Relaxed point defects in Ba2O3 (P4/nmm)

Each is one defect in a periodic cell, named by the atoms that it adds and removes. Nearby atoms may have rearranged, and its site needn't be the most stable one. Unless it was free, the lattice is the bulk crystal's, which may come from another functional.

One Ba vacancy (Ba31O48, charge -2), loosely relaxed in r2SCAN:
79
Lattice="7.6905 7.6905 0 -7.6905 7.6905 0 0 0 12.6363" pbc="T T T"
Ba -2.883 4.807 1.336
Ba 0.963 4.787 1.335
Ba 4.809 4.808 1.337
Ba -2.904 8.648 1.332
Ba 0.965 8.649 1.334
Ba 4.826 8.648 1.335
Ba 0.962 12.518 1.335
O -0.973 2.897 1.375
O -4.792 6.713 1.376
O -0.957 6.729 1.384
O 2.882 6.728 1.385
Ba -6.726 8.648 1.434
O -4.792 10.587 1.378
O -0.958 10.572 1.383
O 2.883 10.574 1.384
O -0.971 14.405 1.375
O -2.884 4.804 3.881
O 0.963 4.79 3.891
O -2.896 8.649 3.892
O 0.963 8.649 3.884
O 4.822 8.649 3.892
O -2.884 12.493 3.882
O 0.963 12.509 3.891
O -6.727 8.651 3.952
Ba 2.867 2.867 4.649
Ba -4.824 6.744 4.645
Ba -0.967 6.718 4.578
Ba 2.894 6.719 4.578
Ba -0.967 10.583 4.58
Ba 2.894 10.581 4.578
Ba -0.942 14.435 4.647
Ba -0.942 2.866 4.651
O -2.882 4.808 5.367
O 0.964 4.817 5.377
O -6.726 8.653 5.444
O -2.871 8.652 5.377
O 0.961 8.651 5.369
O 4.796 8.651 5.377
O -2.881 12.497 5.368
O 0.965 12.484 5.376
O -1.114 3.035 7.233
O -4.651 6.572 7.228
O -0.949 6.737 7.223
O 2.872 6.735 7.223
O -0.947 10.561 7.223
O 2.877 10.557 7.222
O -4.651 10.726 7.231
O -1.115 14.264 7.23
Ba 0.962 8.651 8.048
Ba 4.965 8.651 8.049
Ba 0.96 12.65 8.047
Ba 0.961 4.647 8.052
Ba -2.881 4.803 8.104
Ba -3.038 8.651 8.051
Ba -2.881 12.495 8.104
O -1.024 2.946 8.706
O -4.742 6.664 8.701
O -0.952 6.738 8.705
O 2.878 6.739 8.705
O -4.741 10.637 8.705
O -0.951 10.563 8.705
O 2.874 10.566 8.704
O -1.023 14.355 8.703
Ba -0.919 2.844 11.229
Ba 2.843 2.842 11.231
O 0.96 4.802 11.239
Ba -0.968 6.722 11.243
Ba 2.891 6.722 11.244
Ba -4.845 6.77 11.23
O -2.886 8.65 11.238
O 0.959 8.65 11.242
O 4.814 8.651 11.238
Ba -0.968 10.581 11.239
Ba 2.89 10.579 11.242
O 0.96 12.502 11.239
Ba -0.921 14.458 11.229
O -2.883 4.806 11.264
O -2.882 12.496 11.264
O 0.959 0.959 11.549

One O vacancy (Ba32O47, charge +2), loosely relaxed in r2SCAN:
79
Lattice="7.6905 7.6905 0 -7.6905 7.6905 0 0 0 12.6363" pbc="T T T"
O -0.936 2.863 1.255
O 2.859 2.862 1.256
O -0.972 6.717 1.327
O 2.892 6.716 1.325
O -4.83 6.751 1.256
O -0.972 10.584 1.326
O 2.894 10.586 1.326
O -0.936 14.442 1.254
Ba -2.89 4.799 1.425
Ba 0.965 4.807 1.358
Ba -2.882 8.659 1.358
Ba 0.966 8.659 1.411
Ba 4.796 8.657 1.362
Ba -2.886 12.492 1.429
Ba 0.963 12.484 1.363
Ba 0.962 0.964 1.469
O -2.884 4.806 3.937
O 0.96 4.793 3.908
O 4.806 4.805 3.937
O -6.729 8.65 3.894
O -2.896 8.648 3.908
O 0.96 8.649 3.938
O 4.818 8.65 3.908
O 0.961 12.505 3.908
Ba -0.98 2.898 4.63
Ba -4.792 6.71 4.631
Ba -0.954 6.737 4.63
Ba 2.879 6.736 4.628
Ba 6.711 6.71 4.632
Ba -4.788 10.591 4.629
Ba -0.955 10.568 4.627
Ba 2.877 10.566 4.625
O 0.962 0.962 5.353
O -2.883 4.808 5.415
O 0.961 4.793 5.394
O 4.807 4.807 5.415
O -2.898 8.65 5.395
O 0.961 8.651 5.418
O 4.821 8.652 5.395
O 0.962 12.511 5.395
O -0.95 2.87 7.262
O -4.822 6.741 7.262
O -0.975 6.714 7.264
O 2.894 6.714 7.265
O 6.743 6.742 7.264
O -4.82 10.56 7.261
O -0.975 10.583 7.265
O 2.897 10.584 7.265
Ba 0.96 0.962 7.833
Ba -2.886 4.806 8.048
Ba 4.807 4.806 8.046
Ba 0.961 4.81 8.125
Ba 4.803 8.649 8.123
Ba -2.881 8.652 8.125
Ba 0.96 8.652 8.062
Ba 0.959 12.491 8.123
O -0.932 2.855 8.743
O 2.853 2.854 8.742
O -0.962 6.728 8.745
O 2.883 6.729 8.746
O -4.839 6.76 8.743
O 6.761 6.761 8.745
O -0.963 10.574 8.746
O 2.885 10.574 8.746
O 0.96 4.75 11.136
O -2.946 8.65 11.137
O 4.866 8.65 11.136
O 0.959 12.555 11.138
O -2.885 4.808 11.206
O 4.805 4.808 11.206
O 0.959 8.65 11.234
Ba -1.094 3.019 11.274
Ba 3.013 3.016 11.274
Ba -4.675 6.596 11.273
Ba 6.596 6.595 11.271
Ba -0.921 6.772 11.284
Ba 2.84 6.772 11.287
Ba -0.922 10.531 11.287
Ba 2.841 10.532 11.291

One interstitial Ba atom (Ba33O48, charge +2), relaxed in r2SCAN:
81
Lattice="7.6905 7.6905 0 -7.6905 7.6905 0 0 0 12.6363" pbc="T T T"
Ba -2.847 4.736 1.286
Ba 0.927 4.875 1.284
Ba 4.843 4.876 1.285
Ba 0.927 12.427 1.285
Ba 0.924 0.96 1.371
O -0.913 2.849 1.439
O 2.884 6.704 1.358
O -1.008 6.761 1.441
Ba -2.845 8.65 1.37
Ba 0.993 8.651 1.391
Ba 4.777 8.651 1.392
O -1.01 10.54 1.442
O 2.885 10.597 1.355
O -0.913 14.451 1.439
O 2.884 2.935 1.481
O -4.807 6.675 1.484
O -2.813 4.701 3.822
O 0.89 4.907 3.82
O 4.879 4.907 3.82
O 0.892 12.392 3.821
O 0.949 8.65 3.92
O 4.82 8.65 3.92
Ba 2.885 3.244 4.035
Ba -4.806 6.369 4.038
O -6.501 8.652 4.116
O -3.109 8.652 4.116
Ba -0.961 2.904 4.563
Ba -0.959 6.704 4.56
Ba 2.885 6.78 4.617
Ba 2.885 10.522 4.618
Ba -0.96 10.595 4.56
Ba -0.963 14.394 4.562
O -2.894 4.802 5.301
O 0.974 4.809 5.299
O 4.795 4.808 5.3
O 0.973 12.492 5.3
O 0.992 8.651 5.398
O 4.778 8.651 5.398
O 0.526 0.957 5.465
O -2.444 8.648 5.465
Ba -4.803 8.654 6.317
O 2.883 3.322 7.169
O -4.808 6.294 7.169
O 2.885 6.758 7.235
O 2.885 10.545 7.235
O -0.964 2.872 7.333
O -0.959 6.741 7.334
O 6.726 6.74 7.333
O -0.959 10.562 7.334
Ba 1.013 8.652 8.015
Ba 4.756 8.652 8.016
Ba -2.862 4.806 8.071
Ba 0.938 4.809 8.072
Ba -2.861 12.499 8.071
Ba 0.939 12.496 8.072
O -4.804 6.956 8.519
O -4.805 10.349 8.518
Ba 0.603 0.961 8.595
Ba -2.522 8.652 8.599
O 2.884 6.718 8.714
O 2.885 10.588 8.713
O -1.063 2.955 8.812
O -0.857 6.659 8.813
O 6.626 6.66 8.812
O -0.858 10.646 8.813
O 0.91 0.962 11.15
O 0.996 4.76 11.192
O -2.918 4.854 11.194
Ba 2.883 6.761 11.241
O -2.83 8.652 11.153
Ba 2.883 10.543 11.241
O -2.916 12.45 11.193
O 0.996 12.545 11.192
Ba -1.031 2.92 11.348
Ba 2.884 2.922 11.262
Ba -4.806 6.692 11.262
Ba -0.892 6.694 11.349
Ba 6.661 6.695 11.348
O 0.937 8.651 11.279
O 4.832 8.652 11.277
Ba -0.891 10.61 11.349

One interstitial O atom (Ba32O49, charge -2), loosely relaxed in r2SCAN:
81
Lattice="7.6905 7.6905 0 -7.6905 7.6905 0 0 0 12.6363" pbc="T T T"
O 2.886 2.888 1.226
O -4.803 6.723 1.225
Ba -2.908 4.825 1.331
Ba 0.988 4.785 1.329
Ba 4.783 4.788 1.331
O 2.886 6.725 1.345
Ba 0.972 8.649 1.345
Ba 4.802 8.65 1.347
O 2.885 10.579 1.344
Ba 0.986 12.519 1.332
O -0.975 2.902 1.396
O -0.946 6.711 1.395
Ba -6.689 8.651 1.4
Ba -2.925 8.651 1.399
O -0.945 10.591 1.395
O -0.974 14.401 1.396
O 0.894 0.961 3.947
O -2.925 4.833 3.867
O 1.006 4.777 3.868
O 4.764 4.777 3.869
O -2.813 8.651 3.946
O 0.997 8.651 3.878
O 4.774 8.651 3.879
O 1.006 12.523 3.868
Ba -1.004 2.944 4.46
Ba -0.915 6.667 4.46
Ba -0.915 10.636 4.462
Ba -1.004 14.359 4.458
Ba 2.886 6.692 4.602
Ba 2.886 10.611 4.601
Ba -4.806 6.765 4.76
Ba -4.806 10.535 4.761
O 0.322 0.962 5.309
O -2.242 8.652 5.309
O -2.836 4.783 5.351
O 0.919 4.83 5.352
O 1.051 8.652 5.358
O 4.721 8.652 5.359
O -2.838 12.52 5.352
O 0.918 12.474 5.351
O -4.805 8.649 6.299
O -0.984 2.925 7.249
O -0.938 6.684 7.249
O 2.885 6.817 7.243
O 2.886 10.483 7.244
O -0.936 10.616 7.248
O -0.983 14.375 7.249
O 2.884 3.523 7.289
O -4.805 6.087 7.289
Ba -6.692 8.652 7.837
Ba -2.918 8.651 7.839
Ba 0.924 8.653 7.994
Ba 4.845 8.651 7.991
Ba -2.823 4.76 8.141
Ba 0.902 4.85 8.142
Ba 0.902 12.449 8.141
Ba -2.821 12.54 8.142
O -0.933 2.84 8.733
O 2.884 2.952 8.653
O -4.806 6.658 8.652
O -0.988 6.771 8.733
O 2.885 6.765 8.723
O 6.758 6.773 8.733
O -0.987 10.531 8.732
O 2.886 10.539 8.723
O -2.868 4.79 11.201
O 0.944 4.821 11.202
Ba -4.807 6.771 11.201
Ba -4.807 10.534 11.202
O -2.866 12.512 11.203
O 0.947 12.481 11.202
Ba -0.935 2.859 11.271
Ba 2.883 6.733 11.259
Ba -0.98 6.754 11.269
Ba 6.751 6.752 11.271
O 0.96 8.652 11.262
O 4.809 8.653 11.262
Ba -0.983 10.55 11.265
Ba 2.883 10.567 11.256
O 0.956 0.959 11.372
O -2.879 8.649 11.373

Ba in place of one O atom (Ba33O47, charge +2), loosely relaxed in r2SCAN:
80
Lattice="7.6905 7.6905 0 -7.6905 7.6905 0 0 0 12.6363" pbc="T T T"
O -0.997 6.742 1.236
O -0.997 10.564 1.235
Ba -2.882 4.792 1.34
Ba 4.803 4.815 1.341
Ba 0.95 4.872 1.311
O 2.897 6.734 1.277
Ba -2.874 8.651 1.333
Ba 0.952 8.653 1.34
Ba 4.766 8.656 1.303
O 2.894 10.569 1.275
Ba 0.955 12.425 1.309
O -0.992 2.926 1.544
O 2.899 2.912 1.516
O -4.794 6.701 1.514
Ba -6.706 8.656 1.537
O -0.992 14.373 1.543
O 0.988 4.902 3.848
O 0.988 12.4 3.846
O -2.928 4.856 3.869
O 0.972 8.649 3.89
O -2.838 8.651 3.852
O 4.795 8.651 3.885
O -2.923 12.445 3.867
Ba -1.032 3.017 4.198
O -6.721 8.652 4.194
Ba -1.03 14.288 4.203
Ba 2.901 2.91 4.39
Ba -4.789 6.704 4.394
Ba -0.959 6.744 4.623
Ba 2.898 6.733 4.627
Ba -0.958 10.556 4.621
Ba 2.899 10.57 4.627
O 0.947 4.722 5.32
O -2.943 8.654 5.329
O 5.167 8.651 5.331
O -2.903 12.462 5.349
O 0.947 12.579 5.318
O -2.907 4.843 5.351
O 0.982 8.651 5.373
Ba 0.364 0.959 6.529
O -1.066 3.009 7.223
O -0.99 6.746 7.204
O 2.906 6.728 7.216
O -0.986 10.551 7.204
O 2.907 10.566 7.217
O -1.064 14.289 7.223
O 2.463 2.603 7.322
O -5.231 7.011 7.32
Ba 0.961 4.798 8.03
Ba -2.892 8.648 7.986
Ba 0.954 8.649 8.041
Ba 0.963 12.505 8.028
Ba -2.836 4.751 8.09
Ba 4.855 4.859 8.081
Ba 4.796 8.648 8.174
O -0.708 2.666 8.637
O -4.7 6.564 8.649
O -0.706 14.634 8.637
O 2.989 3.047 8.653
O -0.971 6.735 8.68
O 2.881 6.74 8.693
O -0.972 10.568 8.679
O 2.88 10.558 8.693
Ba -6.118 8.649 9.348
O -3.212 8.652 10.916
O 4.808 8.649 11.05
O -2.864 4.769 11.125
O 0.921 4.776 11.124
O 4.828 4.842 11.131
O 0.918 12.526 11.123
Ba -0.963 6.753 11.199
Ba 2.84 6.778 11.22
O 0.923 8.652 11.153
Ba -0.96 10.546 11.198
Ba 2.842 10.526 11.222
Ba -1.003 2.916 11.321
Ba 6.688 6.7 11.314
Ba 2.994 3.084 11.456
Ba -4.691 6.525 11.454
O 0.842 0.96 11.6

O in place of one Ba atom (Ba31O49, charge -2), loosely relaxed in r2SCAN:
80
Lattice="7.6905 7.6905 0 -7.6905 7.6905 0 0 0 12.6363" pbc="T T T"
Ba -2.884 4.806 1.306
Ba 0.959 4.787 1.304
Ba 4.806 4.805 1.305
O -0.961 6.727 1.336
O 2.885 6.725 1.338
Ba -2.904 8.648 1.299
Ba 0.962 8.649 1.293
Ba 4.823 8.652 1.305
O -0.962 10.575 1.336
O 2.882 10.575 1.335
Ba 0.962 12.515 1.304
O -0.965 2.887 1.374
O 2.888 2.889 1.378
O -4.804 6.724 1.378
O -0.966 14.413 1.376
Ba 0.961 0.961 1.551
O -2.886 4.804 3.842
O 0.96 8.649 3.844
O -2.885 12.493 3.841
O 0.961 4.787 3.86
O -2.902 8.65 3.861
O 4.823 8.648 3.86
O 0.959 12.511 3.859
O 0.961 0.961 3.996
Ba -0.952 2.873 4.629
Ba 2.871 2.874 4.625
Ba -4.818 6.737 4.621
Ba -0.967 6.72 4.552
Ba 2.889 6.722 4.553
Ba 6.738 6.739 4.625
Ba -0.966 10.58 4.552
Ba 2.889 10.579 4.551
O -2.885 4.807 5.326
O 0.963 4.825 5.346
O 4.807 4.806 5.324
O -2.865 8.652 5.346
O 0.96 8.652 5.328
O 4.786 8.651 5.345
O 0.961 12.478 5.344
O 0.962 0.963 5.477
O -1.109 3.028 7.196
O 3.028 3.027 7.193
O -4.663 6.582 7.19
O 6.58 6.581 7.19
O -0.947 6.738 7.184
O 2.868 6.739 7.183
O -0.948 10.559 7.183
O 2.87 10.556 7.184
Ba 0.959 4.628 8.027
Ba -2.886 4.806 8.023
Ba 4.807 4.807 8.025
Ba 0.96 8.65 8.008
Ba 4.983 8.65 8.024
Ba -3.062 8.651 8.028
Ba 0.959 12.672 8.022
O -1.086 3.006 8.673
O 3.006 3.005 8.67
O -4.691 6.612 8.666
O 6.61 6.609 8.667
O -0.954 6.742 8.666
O 2.871 6.74 8.665
O -0.952 10.562 8.664
O 2.869 10.563 8.666
O 0.959 0.958 10.301
Ba -0.931 2.854 11.184
O -2.885 4.803 11.236
O 0.959 4.785 11.198
O 4.806 4.805 11.238
Ba -0.967 6.727 11.196
Ba 2.885 6.723 11.194
Ba -4.835 6.759 11.184
O -2.904 8.652 11.197
O 0.959 8.652 11.199
O 4.825 8.652 11.196
Ba -4.836 10.543 11.185
Ba -0.969 10.575 11.192
Ba 2.885 10.577 11.195
O 0.959 12.513 11.198
Ba -0.933 14.446 11.18
O 0.96 0.96 11.768

O in place of one Ba atom (Ba31O49, charge -4), relaxed in r2SCAN:
80
Lattice="7.6905 7.6905 0 -7.6905 7.6905 0 0 0 12.6363" pbc="T T T"
O -0.07 0.136 0.208
Ba -2.962 4.743 1.333
O 3.051 10.427 1.323
Ba 0.927 4.67 1.365
O 2.851 6.707 1.421
O -0.917 6.765 1.39
Ba 5.347 8.52 1.424
Ba -2.998 8.61 1.361
Ba 1.061 8.736 1.37
O -0.955 10.567 1.424
Ba -2.957 12.418 1.35
Ba 0.717 13.354 1.41
O -4.735 10.628 1.578
O -1.071 3.088 1.81
O -4.636 6.654 1.776
O 6.233 6.359 2.415
O -6.776 8.566 3.81
O -2.873 4.826 3.939
O 0.965 4.854 3.906
O -2.812 8.637 3.896
O 0.997 8.663 3.9
O 1.072 12.479 3.884
O 4.775 8.77 3.95
O -3.164 12.186 3.998
Ba -4.955 10.41 4.341
Ba 3.004 6.7 4.412
Ba -0.96 10.681 4.402
Ba -0.942 2.899 4.452
Ba -4.782 6.739 4.472
Ba -0.929 6.743 4.561
Ba 2.911 10.591 4.586
Ba 6.788 6.814 4.708
O -6.712 8.655 5.313
O -2.834 4.823 5.431
O 1.024 4.865 5.39
O -2.806 8.704 5.38
O 0.959 8.663 5.385
O 4.76 8.671 5.438
O 1 12.474 5.379
O -2.744 12.618 5.352
O -4.747 10.601 7.181
O -0.901 14.457 7.205
O -0.96 2.926 7.306
O -4.731 6.718 7.256
O -0.939 6.738 7.28
O 2.859 6.718 7.262
O -0.946 10.551 7.26
O 2.878 10.572 7.276
Ba -6.674 8.692 7.948
Ba -2.887 12.486 7.953
Ba 0.967 4.768 8.096
Ba -2.891 8.65 8.08
Ba 0.978 8.648 8.1
Ba 4.828 8.686 8.149
Ba 1 12.502 8.119
Ba -2.873 4.806 8.203
O -4.691 10.673 8.675
O -1.019 14.342 8.661
O -0.973 2.918 8.809
O -4.768 6.701 8.751
O -0.934 6.733 8.769
O 2.892 6.713 8.757
O -0.956 10.579 8.755
O 2.881 10.572 8.764
O -6.476 8.82 10.377
O 4.818 8.642 10.929
O 0.96 12.51 10.979
O -2.993 4.911 11.138
O 0.953 8.643 11.12
Ba -1.085 14.278 11.071
O 0.973 4.764 11.242
O -2.88 8.653 11.232
O -2.93 12.44 11.206
Ba -1.021 6.626 11.345
Ba -4.781 10.572 11.297
Ba 2.974 10.629 11.344
Ba 2.861 6.768 11.352
Ba -5.089 6.917 11.357
Ba -0.894 10.548 11.352
Ba -0.657 2.417 11.458
